Relaxed structures from a DFT study of these cases:
- tetrakis(dimethylamido)hafnium adsorbed on a full inhibitor layer of 3-hexyne (bound by hexyne → C6H9* + ½ H2; 3.0 per nm²) on bare Pt(111)
- the reaction Hf(NMe2)4 → C8H23HfN4* + H* (by C-H scission; Hf(NMe2)4 = tetrakis(dimethylamido)hafnium) at a full inhibitor layer of 3-hexyne (bound by hexyne → C6H9* + ½ H2; 3.0 per nm²) on bare Pt(111)
- the reaction Hf(NMe2)4 → Hf(NMe2)3* + NMe2* (Hf(NMe2)4 = tetrakis(dimethylamido)hafnium) at a full inhibitor layer of 3-hexyne (bound by hexyne → C6H9* + ½ H2; 3.0 per nm²) on bare Pt(111)
- tetrakis(dimethylamido)hafnium adsorbed on a full inhibitor layer of 3-hexyne (bound by hexyne → C6H9* + ½ H2; 3.0 per nm²), less one molecule per cell, on bare Pt(111)
- the reaction Hf(NMe2)4 → C8H23HfN4* + H* (by C-H scission; Hf(NMe2)4 = tetrakis(dimethylamido)hafnium) at a full inhibitor layer of 3-hexyne (bound by hexyne → C6H9* + ½ H2; 3.0 per nm²), less one molecule per cell, on bare Pt(111)
- the reaction Hf(NMe2)4 → Hf(NMe2)3* + NMe2* (Hf(NMe2)4 = tetrakis(dimethylamido)hafnium) at a full inhibitor layer of 3-hexyne (bound by hexyne → C6H9* + ½ H2; 3.0 per nm²), less one molecule per cell, on bare Pt(111)

They can include metastable forms and reference structures, such as a clean host or a free molecule. Learned potentials proposed many of the starting structures, and made any amorphous part.

A slab (C32H60HfN4Pt100), relaxed in r2SCAN+rVV10 with the first 50 atoms held:
197
Lattice="13.878 0 0 -6.939 12.0187 0 0 0 30" pbc="T T F"
Pt 0 1.602 6
Pt 2.776 1.602 6
Pt 5.551 1.602 6
Pt 8.327 1.602 6
Pt 11.102 1.602 6
Pt -1.388 4.006 6
Pt 1.388 4.006 6
Pt 4.163 4.006 6
Pt 6.939 4.006 6
Pt 9.715 4.006 6
Pt -2.776 6.41 6
Pt 0 6.41 6
Pt 2.776 6.41 6
Pt 5.551 6.41 6
Pt 8.327 6.41 6
Pt -4.163 8.814 6
Pt -1.388 8.814 6
Pt 1.388 8.814 6
Pt 4.163 8.814 6
Pt 6.939 8.814 6
Pt -5.551 11.217 6
Pt -2.776 11.217 6
Pt 0 11.217 6
Pt 2.776 11.217 6
Pt 5.551 11.217 6
Pt 1.388 0.801 8.266
Pt 4.163 0.801 8.266
Pt 6.939 0.801 8.266
Pt 9.715 0.801 8.266
Pt 12.49 0.801 8.266
Pt 0 3.205 8.266
Pt 2.776 3.205 8.266
Pt 5.551 3.205 8.266
Pt 8.327 3.205 8.266
Pt 11.102 3.205 8.266
Pt -1.388 5.609 8.266
Pt 1.388 5.609 8.266
Pt 4.163 5.609 8.266
Pt 6.939 5.609 8.266
Pt 9.715 5.609 8.266
Pt -2.776 8.012 8.266
Pt 0 8.012 8.266
Pt 2.776 8.012 8.266
Pt 5.551 8.012 8.266
Pt 8.327 8.012 8.266
Pt -4.163 10.416 8.266
Pt -1.388 10.416 8.266
Pt 1.388 10.416 8.266
Pt 4.163 10.416 8.266
Pt 6.939 10.416 8.266
Pt 11.125 0 10.496
Pt 1.377 2.437 10.503
Pt 4.129 2.426 10.507
Pt 6.906 2.388 10.478
Pt 9.678 2.442 10.491
Pt -1.399 2.463 10.496
Pt -2.794 4.838 10.532
Pt 5.486 4.825 10.514
Pt 8.302 4.824 10.51
Pt 2.754 4.869 10.547
Pt -1.373 7.197 10.536
Pt 6.922 7.23 10.504
Pt -2.807 9.64 10.495
Pt -0.003 9.607 10.519
Pt 2.746 9.621 10.549
Pt 8.309 9.609 10.544
Pt -1.449 12.007 10.523
Pt 2.728 0.036 10.559
Pt 0.042 4.82 10.603
Pt -4.121 7.224 10.587
Pt 1.352 7.224 10.649
Pt 4.099 7.276 10.569
Pt 5.542 9.603 10.551
Pt 1.42 11.999 10.555
Pt 6.951 11.969 10.61
Pt -0.1 1.653 12.721
Pt 11.018 1.684 12.693
Pt -1.471 8.91 12.73
Pt 2.693 1.643 12.842
Pt 8.218 1.649 12.777
Pt 5.493 1.664 12.775
Pt 6.845 4.034 12.76
Pt 5.489 6.444 12.763
Pt 8.212 6.4 12.778
Pt -4.271 8.779 12.823
Pt -0.091 11.302 12.765
Pt -1.483 4.025 12.856
Pt 9.563 3.991 12.89
Pt 1.28 4.092 12.945
Pt 4.129 4.082 12.859
Pt -2.916 6.466 12.942
Pt 6.821 8.788 12.942
Pt 4.073 8.875 12.905
Pt -2.801 11.295 12.901
Pt 2.668 11.34 12.911
Pt 5.543 11.309 12.889
Pt -0.062 6.518 12.991
Pt 2.723 6.526 13.005
Pt 1.256 8.894 12.985
Pt -5.633 11.268 13.037
C 2.889 3.932 14.422
C -2.052 5.115 14.43
C -4.731 9.878 14.429
C 3.565 10.087 14.438
C 4.293 11.274 14.442
C 2.199 2.725 14.453
C -1.378 6.336 14.505
C -3.877 10.971 14.542
C 9.622 3.989 14.952
C 3.002 6.362 15.045
C 6.935 8.803 15.005
C 1.28 9.251 15.023
H 11.54 1.217 15.23
H 8.821 4.663 15.249
H 0.609 10.1 15.185
H -0.551 2.625 15.281
H 9.388 2.98 15.299
H 3.94 6.871 15.271
H 6.183 9.526 15.316
H 6.651 7.816 15.367
H -1.15 8.243 15.441
H 1.32 1.121 15.536
H 7.324 2.008 15.543
C 10.965 4.488 15.484
C 3.007 4.917 15.535
H 2.179 6.914 15.494
H 0.867 8.376 15.518
C 8.324 9.217 15.497
C 2.679 9.587 15.534
C 11.31 0.213 15.6
H 5.823 5.77 15.613
H 3.818 0.597 15.687
H 6.179 0.673 15.676
C 1.512 2.184 15.681
C -1.45 7.23 15.713
H 5.604 2.338 15.77
H 6.791 4.319 15.82
H 8.881 8.33 15.826
H -1.579 10.58 15.815
C -3.49 11.601 15.845
H 11.532 3.658 15.919
C 0.196 2.863 16.042
H -2.499 7.299 16.025
H 3.152 8.708 15.978
H 10.324 0.27 16.077
C 6.422 1.667 16.079
H 0.282 3.951 16.075
H 3.931 4.697 16.087
H 6.414 11.771 16.143
H 2.185 4.751 16.241
C 6.479 5.238 16.323
H 10.797 5.212 16.294
H 2.614 10.343 16.329
H -5.645 9.883 16.369
H 2.231 2.285 16.504
H 7.374 5.869 16.459
C -2.409 10.74 16.507
H -4.36 11.658 16.507
H 0.428 6.521 16.551
C 5.428 11.795 16.614
H -2.806 9.761 16.787
C -0.602 6.697 16.869
H -0.157 2.508 17.014
H 5.213 10.796 17.004
H -0.995 5.749 17.243
H -2.025 11.235 17.401
H 12.399 0.471 17.455
H 8.607 1.019 17.488
N 6.595 1.658 17.52
N 5.829 4.957 17.581
H 0.479 11.734 17.622
H 4.63 6.706 17.672
H -0.587 7.411 17.696
C 7.636 0.749 17.934
C 5.407 6.173 18.244
H 2.152 1.13 18.398
H 1.707 3.579 18.389
H 6.249 6.872 18.374
Hf 5.551 3.126 18.455
H 3.779 0.567 18.82
N 3.581 2.655 18.764
H 3.012 4.683 18.829
H 7.746 0.763 19.02
C 3.036 1.341 19.022
C 2.599 3.689 19.025
H 5.004 5.96 19.24
H 8.016 4.184 19.587
H 2.714 1.236 20.071
H 2.255 3.667 20.071
N 6.284 3.258 20.341
C 7.585 3.866 20.542
H 8.293 3.166 21.009
H 7.525 4.754 21.189
H 4.697 2.411 21.41
C 5.679 2.852 21.589
H 6.295 2.107 22.115
H 5.55 3.703 22.274

A slab (C32H60HfN4Pt100), relaxed in r2SCAN+rVV10 with the first 50 atoms held:
197
Lattice="13.878 0 0 -6.939 12.0187 0 0 0 30" pbc="T T F"
Pt 0 1.602 6
Pt 2.776 1.602 6
Pt 5.551 1.602 6
Pt 8.327 1.602 6
Pt 11.102 1.602 6
Pt -1.388 4.006 6
Pt 1.388 4.006 6
Pt 4.163 4.006 6
Pt 6.939 4.006 6
Pt 9.715 4.006 6
Pt -2.776 6.41 6
Pt 0 6.41 6
Pt 2.776 6.41 6
Pt 5.551 6.41 6
Pt 8.327 6.41 6
Pt -4.163 8.814 6
Pt -1.388 8.814 6
Pt 1.388 8.814 6
Pt 4.163 8.814 6
Pt 6.939 8.814 6
Pt -5.551 11.217 6
Pt -2.776 11.217 6
Pt 0 11.217 6
Pt 2.776 11.217 6
Pt 5.551 11.217 6
Pt 1.388 0.801 8.266
Pt 4.163 0.801 8.266
Pt 6.939 0.801 8.266
Pt 9.715 0.801 8.266
Pt 12.49 0.801 8.266
Pt 0 3.205 8.266
Pt 2.776 3.205 8.266
Pt 5.551 3.205 8.266
Pt 8.327 3.205 8.266
Pt 11.102 3.205 8.266
Pt -1.388 5.609 8.266
Pt 1.388 5.609 8.266
Pt 4.163 5.609 8.266
Pt 6.939 5.609 8.266
Pt 9.715 5.609 8.266
Pt -2.776 8.012 8.266
Pt 0 8.012 8.266
Pt 2.776 8.012 8.266
Pt 5.551 8.012 8.266
Pt 8.327 8.012 8.266
Pt -4.163 10.416 8.266
Pt -1.388 10.416 8.266
Pt 1.388 10.416 8.266
Pt 4.163 10.416 8.266
Pt 6.939 10.416 8.266
Pt 11.125 0.001 10.487
Pt 1.401 2.43 10.507
Pt 6.876 2.383 10.513
Pt 9.676 2.436 10.477
Pt -1.386 2.469 10.494
Pt -2.789 4.833 10.531
Pt 5.489 4.816 10.527
Pt 8.296 4.811 10.511
Pt 2.764 4.852 10.544
Pt -1.371 7.202 10.534
Pt 6.924 7.225 10.505
Pt -0.005 9.613 10.512
Pt 2.744 9.611 10.54
Pt 5.538 9.608 10.535
Pt 8.313 9.613 10.534
Pt -2.799 9.661 10.494
Pt 1.411 11.992 10.544
Pt 2.74 0.037 10.581
Pt 5.479 0.022 10.574
Pt 4.154 2.404 10.566
Pt 0.05 4.815 10.606
Pt -4.121 7.215 10.574
Pt 1.357 7.212 10.649
Pt 4.104 7.266 10.563
Pt 6.962 11.975 10.609
Pt 8.257 1.638 12.731
Pt -0.088 1.658 12.721
Pt 11.043 1.673 12.675
Pt -1.466 8.925 12.725
Pt 6.863 3.995 12.788
Pt 8.263 6.427 12.788
Pt 5.454 6.462 12.767
Pt -4.249 8.787 12.789
Pt -0.095 11.292 12.756
Pt 2.697 1.634 12.873
Pt -1.475 4.025 12.874
Pt 9.598 3.98 12.873
Pt 1.279 4.095 12.948
Pt 4.117 4.061 12.858
Pt -2.897 6.473 12.93
Pt 6.81 8.82 12.887
Pt 4.065 8.871 12.894
Pt 2.679 11.327 12.896
Pt 5.547 11.318 12.872
Pt -0.06 6.521 12.99
Pt 2.716 6.523 13.015
Pt 1.262 8.887 12.969
Pt -2.809 11.306 12.975
Pt 5.558 1.671 13.105
Pt -5.629 11.268 13.053
H 6.872 5.635 13.636
C 2.878 3.929 14.426
C -2.061 5.133 14.431
C -4.75 9.798 14.418
C 3.569 10.086 14.43
C 4.314 11.264 14.438
C 2.172 2.732 14.468
C -1.38 6.354 14.501
C -3.977 10.945 14.575
C 9.667 3.877 14.933
C 6.866 8.88 14.944
H 8.262 0.775 15.021
C 1.289 9.206 15.009
C 3.034 6.357 15.052
H 11.564 1.205 15.229
C 5.62 1.707 15.245
H 9.615 2.818 15.2
H 6.247 9.73 15.217
H 0.576 10.015 15.188
H 5.285 0.672 15.336
H -0.6 2.722 15.311
H 8.763 4.37 15.29
H 3.984 6.85 15.271
H 6.407 7.972 15.329
H -1.148 8.271 15.419
C 8.289 9.085 15.443
H 4.834 2.431 15.469
C 10.925 4.551 15.488
C 3.027 4.911 15.54
H 2.226 6.916 15.518
H 0.916 8.305 15.489
C 2.676 9.592 15.524
C 11.352 0.198 15.601
H 1.225 1.17 15.558
H 8.768 8.115 15.626
C 1.454 2.226 15.696
H 7.393 6.155 15.721
C -1.466 7.265 15.697
H 3.499 0.541 15.892
H 6.09 4.995 15.89
C -3.754 11.52 15.941
C 7.715 0.838 15.98
N 6.773 1.941 15.982
H -2.523 7.353 15.982
H 3.164 8.734 15.997
H 10.382 0.242 16.106
C 0.164 2.956 16.056
H 11.523 3.831 16.061
H 0.282 4.04 16.056
H 3.96 4.674 16.069
H -1.777 10.635 16.109
H 6.472 11.783 16.109
H 0.266 11.892 16.12
H 10.645 5.349 16.188
H 2.219 4.756 16.266
H 2.586 10.364 16.302
H 8.283 9.631 16.398
H 2.165 2.302 16.531
C 6.702 5.714 16.456
H -4.695 11.5 16.503
H 0.379 6.544 16.593
C 5.494 11.798 16.596
C -2.714 10.666 16.672
H 8.45 0.951 16.781
H 6.032 6.51 16.819
H -3.065 9.637 16.775
C -0.657 6.737 16.881
H -0.185 2.639 17.043
H 5.299 10.8 16.999
H -1.073 5.8 17.256
H 12.472 0.483 17.43
N 7.41 5.069 17.538
H 9.07 6.372 17.518
H 9.721 2.882 17.658
Hf 6.936 3.125 17.725
H -0.654 7.462 17.698
H -2.516 11.061 17.67
H 3.651 1.6 18.212
C 8.324 5.957 18.213
H 5.305 1.018 18.43
H 10.049 1.362 18.505
H 3.217 4.053 18.502
C 9.623 2.371 18.627
N 5.104 3.109 18.565
H 7.796 6.812 18.662
C 4.583 1.772 18.772
H 4.601 5.124 18.791
C 4.191 4.136 19.006
H 8.853 5.428 19.009
N 8.239 2.334 19.057
H 10.258 2.916 19.341
H 4.379 1.571 19.833
H 4.003 4.071 20.088
H 8.426 0.664 20.339
C 8.075 1.707 20.347
H 7.023 1.709 20.638
H 8.641 2.235 21.128

A slab (C32H60HfN4Pt100), relaxed in r2SCAN+rVV10 with the first 50 atoms held:
197
Lattice="13.878 0 0 -6.939 12.0187 0 0 0 30" pbc="T T F"
Pt 0 1.602 6
Pt 2.776 1.602 6
Pt 5.551 1.602 6
Pt 8.327 1.602 6
Pt 11.102 1.602 6
Pt -1.388 4.006 6
Pt 1.388 4.006 6
Pt 4.163 4.006 6
Pt 6.939 4.006 6
Pt 9.715 4.006 6
Pt -2.776 6.41 6
Pt 0 6.41 6
Pt 2.776 6.41 6
Pt 5.551 6.41 6
Pt 8.327 6.41 6
Pt -4.163 8.814 6
Pt -1.388 8.814 6
Pt 1.388 8.814 6
Pt 4.163 8.814 6
Pt 6.939 8.814 6
Pt -5.551 11.217 6
Pt -2.776 11.217 6
Pt 0 11.217 6
Pt 2.776 11.217 6
Pt 5.551 11.217 6
Pt 1.388 0.801 8.266
Pt 4.163 0.801 8.266
Pt 6.939 0.801 8.266
Pt 9.715 0.801 8.266
Pt 12.49 0.801 8.266
Pt 0 3.205 8.266
Pt 2.776 3.205 8.266
Pt 5.551 3.205 8.266
Pt 8.327 3.205 8.266
Pt 11.102 3.205 8.266
Pt -1.388 5.609 8.266
Pt 1.388 5.609 8.266
Pt 4.163 5.609 8.266
Pt 6.939 5.609 8.266
Pt 9.715 5.609 8.266
Pt -2.776 8.012 8.266
Pt 0 8.012 8.266
Pt 2.776 8.012 8.266
Pt 5.551 8.012 8.266
Pt 8.327 8.012 8.266
Pt -4.163 10.416 8.266
Pt -1.388 10.416 8.266
Pt 1.388 10.416 8.266
Pt 4.163 10.416 8.266
Pt 6.939 10.416 8.266
Pt 1.396 2.432 10.506
Pt 6.877 2.385 10.515
Pt 9.675 2.432 10.474
Pt -1.388 2.471 10.495
Pt -2.789 4.831 10.53
Pt 5.49 4.817 10.525
Pt 8.295 4.81 10.51
Pt 2.76 4.853 10.537
Pt -1.373 7.205 10.529
Pt 6.921 7.221 10.507
Pt -0.003 9.615 10.511
Pt 2.748 9.61 10.544
Pt 5.537 9.604 10.537
Pt 8.308 9.613 10.531
Pt -2.801 9.66 10.491
Pt 1.413 11.991 10.546
Pt 4.186 12.016 10.487
Pt 2.737 0.036 10.578
Pt 5.483 0.019 10.572
Pt 4.152 2.4 10.558
Pt 0.045 4.816 10.611
Pt -4.129 7.213 10.569
Pt 1.355 7.215 10.646
Pt 4.106 7.262 10.572
Pt 6.959 11.976 10.61
Pt 8.255 1.634 12.735
Pt -0.096 1.659 12.722
Pt 11.042 1.666 12.671
Pt -1.466 8.931 12.719
Pt 4.111 4.048 12.829
Pt 6.86 3.998 12.794
Pt 8.259 6.418 12.797
Pt 5.452 6.454 12.785
Pt -4.252 8.785 12.781
Pt -0.092 11.293 12.761
Pt 2.683 1.632 12.868
Pt -1.483 4.025 12.89
Pt 9.594 3.973 12.863
Pt -2.898 6.477 12.905
Pt 6.812 8.812 12.889
Pt 4.064 8.865 12.906
Pt 2.68 11.325 12.904
Pt 5.547 11.308 12.874
Pt 1.274 4.099 12.953
Pt -0.066 6.524 12.984
Pt 2.715 6.517 13.009
Pt 1.263 8.888 12.97
Pt -5.633 11.264 13.049
Pt -2.812 11.311 12.962
Pt 5.558 1.667 13.091
H 6.879 5.635 13.678
C 2.899 3.914 14.416
C -2.086 5.162 14.424
C -4.742 9.795 14.412
C 3.569 10.084 14.438
C 4.323 11.257 14.444
C 2.163 2.738 14.466
C -1.39 6.375 14.492
C -3.984 10.953 14.56
C 9.693 3.819 14.916
C 6.889 8.839 14.946
C 1.283 9.211 15.011
H 8.3 0.761 15.123
C 2.932 6.332 15.056
H 11.627 1.192 15.228
C 5.612 1.748 15.222
H 9.783 2.76 15.164
H 6.239 9.657 15.244
H 0.567 10.017 15.188
H 8.73 4.176 15.286
H 6.472 7.905 15.308
H 5.256 0.726 15.357
H 4.849 2.501 15.421
H -0.579 2.93 15.359
H 3.758 6.978 15.356
H -1.144 8.299 15.395
C 8.309 9.078 15.443
H 1.13 1.21 15.529
C 10.853 4.641 15.473
C 3.156 4.892 15.513
H 2.001 6.718 15.466
H 0.914 8.309 15.491
C 2.666 9.602 15.532
C 11.376 0.195 15.602
H 8.804 8.118 15.636
C 1.435 2.244 15.694
C -1.497 7.305 15.673
H 4.198 4.747 15.826
H 3.476 0.566 15.853
H -2.561 7.423 15.914
C -3.755 11.541 15.918
C 7.682 0.857 16.031
N 6.77 1.98 15.952
H 10.465 5.501 16.033
H 5.781 6.217 16.05
H 3.145 8.75 16.022
H -1.783 10.642 16.012
H 10.402 0.274 16.096
C 0.211 3.059 16.103
H 7.402 5.55 16.126
H 6.475 11.713 16.133
H 11.438 4.042 16.185
H 0.425 4.127 16.16
H 0.209 11.927 16.177
H 2.572 10.385 16.298
H 2.53 4.657 16.385
H 8.293 9.636 16.391
H 2.163 2.243 16.517
H -4.686 11.507 16.496
C -2.682 10.711 16.63
C 5.494 11.768 16.612
C 6.571 5.909 16.749
H 0.301 6.599 16.679
H -3.034 9.692 16.802
H 8.371 0.98 16.881
C -0.753 6.781 16.901
H 5.262 10.782 17.024
H -0.155 2.721 17.077
H -1.18 5.839 17.251
H 6.923 6.808 17.28
H 12.491 0.461 17.438
Hf 7.146 3.163 17.637
H -2.417 11.154 17.591
N 6.106 4.892 17.668
H -0.807 7.505 17.717
H 11.006 2.786 17.89
H 4.572 1.816 17.967
H 4.207 5.769 17.968
H 9.801 1.527 18.194
N 9.05 3.497 18.31
H 10.37 5.157 18.312
C 10.114 2.532 18.485
C 5.066 5.388 18.54
H 8.675 5.542 18.657
C 9.459 4.797 18.812
C 4.927 1.663 18.993
H 4.852 0.588 19.212
N 6.284 2.145 19.153
H 4.714 4.597 19.203
H 5.432 6.219 19.162
H 10.434 2.481 19.537
H 4.229 2.18 19.668
H 9.677 4.759 19.89
C 6.79 1.891 20.484
H 7.81 2.265 20.581
H 6.794 0.815 20.714
H 6.172 2.383 21.25

A slab (C24H36Pt100), relaxed in r2SCAN+rVV10 with the first 50 atoms held:
160
Lattice="13.878 0 0 -6.939 12.0187 0 0 0 25" pbc="T T F"
Pt 0 1.602 6
Pt 2.776 1.602 6
Pt 5.551 1.602 6
Pt 8.327 1.602 6
Pt 11.102 1.602 6
Pt -1.388 4.006 6
Pt 1.388 4.006 6
Pt 4.163 4.006 6
Pt 6.939 4.006 6
Pt 9.715 4.006 6
Pt -2.776 6.41 6
Pt 0 6.41 6
Pt 2.776 6.41 6
Pt 5.551 6.41 6
Pt 8.327 6.41 6
Pt -4.163 8.814 6
Pt -1.388 8.814 6
Pt 1.388 8.814 6
Pt 4.163 8.814 6
Pt 6.939 8.814 6
Pt -5.551 11.217 6
Pt -2.776 11.217 6
Pt 0 11.217 6
Pt 2.776 11.217 6
Pt 5.551 11.217 6
Pt 1.388 0.801 8.266
Pt 4.163 0.801 8.266
Pt 6.939 0.801 8.266
Pt 9.715 0.801 8.266
Pt 12.49 0.801 8.266
Pt 0 3.205 8.266
Pt 2.776 3.205 8.266
Pt 5.551 3.205 8.266
Pt 8.327 3.205 8.266
Pt 11.102 3.205 8.266
Pt -1.388 5.609 8.266
Pt 1.388 5.609 8.266
Pt 4.163 5.609 8.266
Pt 6.939 5.609 8.266
Pt 9.715 5.609 8.266
Pt -2.776 8.012 8.266
Pt 0 8.012 8.266
Pt 2.776 8.012 8.266
Pt 5.551 8.012 8.266
Pt 8.327 8.012 8.266
Pt -4.163 10.416 8.266
Pt -1.388 10.416 8.266
Pt 1.388 10.416 8.266
Pt 4.163 10.416 8.266
Pt 6.939 10.416 8.266
Pt -1.4 2.448 10.479
Pt 1.388 2.419 10.509
Pt 4.13 2.399 10.518
Pt 6.902 2.375 10.486
Pt 9.672 2.441 10.49
Pt 5.496 4.806 10.514
Pt 8.304 4.825 10.516
Pt 11.075 4.836 10.537
Pt 2.77 4.851 10.543
Pt -1.365 7.168 10.53
Pt 6.942 7.22 10.511
Pt -2.796 9.635 10.503
Pt 0.011 9.589 10.51
Pt 2.754 9.599 10.549
Pt 5.552 9.578 10.549
Pt -1.435 11.999 10.522
Pt 1.429 11.989 10.547
Pt 4.179 12.001 10.485
Pt 2.727 0.026 10.551
Pt 0.054 4.798 10.596
Pt 4.113 7.257 10.567
Pt 8.328 9.589 10.559
Pt 6.932 11.955 10.552
Pt -4.106 7.246 10.682
Pt 1.363 7.2 10.658
Pt -0.101 1.586 12.688
Pt 11.013 1.654 12.673
Pt -1.403 8.835 12.697
Pt 5.496 1.606 12.799
Pt 8.221 1.615 12.779
Pt -1.46 3.959 12.814
Pt 4.154 4.017 12.842
Pt 6.854 3.996 12.767
Pt 5.515 6.409 12.756
Pt 8.232 6.378 12.8
Pt -0.064 11.259 12.755
Pt 2.672 1.544 12.884
Pt 1.316 4.044 12.926
Pt 9.555 3.963 12.9
Pt 4.092 8.832 12.905
Pt -5.664 11.186 12.921
Pt -2.794 11.262 12.878
Pt 2.672 11.3 12.899
Pt 5.524 11.266 12.867
Pt -2.872 6.401 13.014
Pt -0.035 6.439 13.012
Pt 2.761 6.472 13.011
Pt -4.179 8.757 12.97
Pt 1.283 8.835 12.984
Pt 6.849 8.755 12.955
C 2.153 2.713 14.433
C 2.951 3.853 14.422
C -2.021 4.973 14.429
C 3.575 10.043 14.434
C 4.278 11.246 14.426
C -4.875 10.159 14.458
C -3.482 10.274 14.47
C -1.295 6.158 14.561
C 9.597 3.983 14.963
C 3.101 6.286 15.043
C 6.947 8.774 15.021
C 1.308 9.167 15.026
H 11.451 1.216 15.155
H 0.399 1.778 15.201
H -1.633 9.549 15.159
H 0.615 9.993 15.208
H 9.222 3.026 15.33
H 8.901 4.773 15.255
H 4.027 6.819 15.266
H 7.017 7.728 15.326
H 5.999 9.18 15.375
C 11.007 4.291 15.463
C 3.167 4.836 15.524
H 2.267 6.806 15.509
H 0.932 8.269 15.51
C 2.703 9.53 15.532
C 8.145 9.58 15.544
C 11.26 0.215 15.559
C 1.294 2.277 15.589
C -2.552 9.945 15.599
H 11.524 3.363 15.733
H -0.882 7.89 15.75
H 4.156 4.623 15.947
C -1.23 6.871 15.877
H -1.858 11.983 15.856
H 10.274 0.252 16.037
H 2.328 0.438 15.971
H 3.192 8.656 15.97
H 0.95 3.17 16.125
H 6.38 11.883 16.084
H -5.103 8.94 16.176
H -2.991 9.149 16.211
H 7.801 10.404 16.18
H 2.435 4.656 16.322
H -2.244 6.935 16.288
H 2.632 10.281 16.331
H 10.954 4.902 16.374
H 0.678 6.009 16.428
C 2.049 1.338 16.519
C -2.185 11.143 16.475
C 5.404 11.878 16.573
H 2.967 1.799 16.89
C -0.32 6.122 16.852
H 5.241 10.884 16.999
H -0.702 5.122 17.065
H -1.367 10.867 17.144
H -3.025 11.47 17.087
H 12.359 0.584 17.389
H 1.432 1.055 17.375
H -0.234 6.666 17.795
